Relaxed structures from a DFT study of atomic F adsorbed on Ni/Si-terminated NiSi(111)

They can include metastable forms and reference structures, such as a clean host or a free molecule. Learned potentials proposed many of the starting structures, and made any amorphous part.

A slab (FNi42Si48), relaxed in rev-vdW-DF2 with the first 51 atoms held:
91
Lattice="12.2077 0 0 -3.6401 9.4845 0 0 0 22.5" pbc="T T F"
Si 10.925 0.632 6
Si 5.643 3.794 6
Si 0.36 6.955 6
Ni 10.224 2.833 6.214
Ni 4.942 5.995 6.214
Ni -0.341 9.156 6.214
Si 5.426 0.475 6.349
Si 0.144 3.637 6.349
Si 7.069 6.798 6.349
Si 1.746 1.488 6.425
Si 8.671 4.65 6.425
Si 3.389 7.811 6.425
Ni 3.874 2.291 6.56
Ni -1.409 5.453 6.56
Ni 5.516 8.614 6.56
Si 8.455 1.331 6.774
Si 3.172 4.492 6.774
Si -2.11 7.654 6.774
Ni 6.365 2.25 7.511
Ni 1.083 5.412 7.511
Ni 8.008 8.573 7.511
Ni -0.119 1.743 7.78
Ni 6.806 4.905 7.78
Ni 1.523 8.066 7.78
Si 9.998 2.662 8.517
Si 4.716 5.824 8.517
Si -0.567 8.985 8.517
Ni 2.372 1.702 8.731
Ni 9.297 4.863 8.731
Ni 4.015 8.025 8.731
Si 6.102 0.357 8.942
Si 4.499 2.505 8.866
Si 0.82 3.518 8.942
Si -0.783 5.667 8.866
Si 7.745 6.68 8.942
Si 6.142 8.828 8.866
Ni 8.229 1.16 9.077
Ni 2.947 4.321 9.077
Ni -2.336 7.483 9.077
Si 0.603 0.2 9.291
Si 7.528 3.361 9.291
Si 2.246 6.522 9.291
Ni 10.721 1.119 10.028
Ni 5.438 4.28 10.028
Ni 0.156 7.441 10.028
Ni 4.236 0.612 10.297
Ni -1.046 3.773 10.297
Ni 5.879 6.934 10.297
Si 2.147 1.531 11.033
Si 9.072 4.692 11.033
Si 3.789 7.854 11.033
Ni 6.723 0.554 11.229
Ni 1.442 3.719 11.229
Ni 8.346 6.889 11.27
Si 8.858 1.351 11.409
Si 3.584 4.511 11.427
Si -1.709 7.659 11.418
Si 5.17 2.366 11.485
Si -0.113 5.528 11.498
Si 6.81 8.706 11.455
Ni 0.383 0.006 11.573
Ni 7.306 3.163 11.57
Ni 2.029 6.325 11.575
Si -0.315 2.227 11.793
Si 6.607 5.377 11.766
Si 1.324 8.544 11.795
Ni 9.77 3.137 12.542
Ni -0.799 9.457 12.539
Ni 4.476 6.302 12.607
Ni 4.93 8.945 12.828
Ni 3.285 2.606 12.856
Ni -2.007 5.774 12.866
Si 6.559 0.263 13.636
Si 1.276 3.455 13.634
Ni 5.733 2.505 13.709
Ni 0.433 5.686 13.725
Si 8.165 6.588 13.672
Ni 7.371 8.835 13.671
Si 0.933 0.033 13.931
Si 7.865 3.188 13.928
Ni 6.425 5.003 13.934
Si 2.558 6.383 13.944
Si 9.513 1.222 14.016
Ni -0.491 1.858 13.983
Si 4.218 4.378 14.018
Si -1.076 7.56 14.033
Ni 1.126 8.188 13.988
Si 4.203 0.905 14.228
Si -1.084 4.063 14.239
Si 5.799 7.283 14.249
F 5.359 7.355 15.81

A slab (FNi42Si48), relaxed in rev-vdW-DF2 with the first 51 atoms held:
91
Lattice="12.2077 0 0 -3.6401 9.4845 0 0 0 22.5" pbc="T T F"
Si 10.925 0.632 6
Si 5.643 3.794 6
Si 0.36 6.955 6
Ni 10.224 2.833 6.214
Ni 4.942 5.995 6.214
Ni -0.341 9.156 6.214
Si 5.426 0.475 6.349
Si 0.144 3.637 6.349
Si 7.069 6.798 6.349
Si 1.746 1.488 6.425
Si 8.671 4.65 6.425
Si 3.389 7.811 6.425
Ni 3.874 2.291 6.56
Ni -1.409 5.453 6.56
Ni 5.516 8.614 6.56
Si 8.455 1.331 6.774
Si 3.172 4.492 6.774
Si -2.11 7.654 6.774
Ni 6.365 2.25 7.511
Ni 1.083 5.412 7.511
Ni 8.008 8.573 7.511
Ni -0.119 1.743 7.78
Ni 6.806 4.905 7.78
Ni 1.523 8.066 7.78
Si 9.998 2.662 8.517
Si 4.716 5.824 8.517
Si -0.567 8.985 8.517
Ni 2.372 1.702 8.731
Ni 9.297 4.863 8.731
Ni 4.015 8.025 8.731
Si 6.102 0.357 8.942
Si 4.499 2.505 8.866
Si 0.82 3.518 8.942
Si -0.783 5.667 8.866
Si 7.745 6.68 8.942
Si 6.142 8.828 8.866
Ni 8.229 1.16 9.077
Ni 2.947 4.321 9.077
Ni -2.336 7.483 9.077
Si 0.603 0.2 9.291
Si 7.528 3.361 9.291
Si 2.246 6.522 9.291
Ni 10.721 1.119 10.028
Ni 5.438 4.28 10.028
Ni 0.156 7.441 10.028
Ni 4.236 0.612 10.297
Ni -1.046 3.773 10.297
Ni 5.879 6.934 10.297
Si 2.147 1.531 11.033
Si 9.072 4.692 11.033
Si 3.789 7.854 11.033
Ni 6.712 0.553 11.24
Ni 1.445 3.72 11.216
Ni 8.371 6.886 11.205
Si 8.855 1.339 11.416
Si 3.575 4.526 11.409
Si -1.701 7.677 11.41
Si 5.163 2.374 11.464
Si -0.109 5.525 11.505
Ni 2.023 6.317 11.538
Si 6.809 8.69 11.5
Ni 0.375 0.012 11.573
Ni 7.313 3.171 11.573
Si -0.311 2.23 11.794
Si 6.613 5.396 11.776
Si 1.299 8.54 11.809
Ni 9.774 3.142 12.537
Ni 2.813 -0.001 12.559
Ni 4.424 6.263 12.7
Ni 3.291 2.665 12.862
Ni -1.999 5.783 12.856
Ni 4.913 8.932 12.864
Si 6.53 0.275 13.638
Si 1.277 3.487 13.632
Si 8.202 6.654 13.604
Ni 5.763 2.522 13.669
Ni 0.447 5.738 13.739
Ni 7.345 8.875 13.729
Si 2.501 6.678 13.825
Si 0.906 0.089 13.947
Ni 6.484 5.027 13.948
Si 9.49 1.254 14.026
Ni -0.513 1.895 13.982
Si 7.883 3.199 13.954
Si -1.138 7.583 14.034
Ni 1.017 8.316 14.026
Si 4.316 4.3 14.123
Si 4.169 1.017 14.223
Si -1.073 4.093 14.231
Si 5.872 7.232 14.27
F 3.772 4.459 15.653
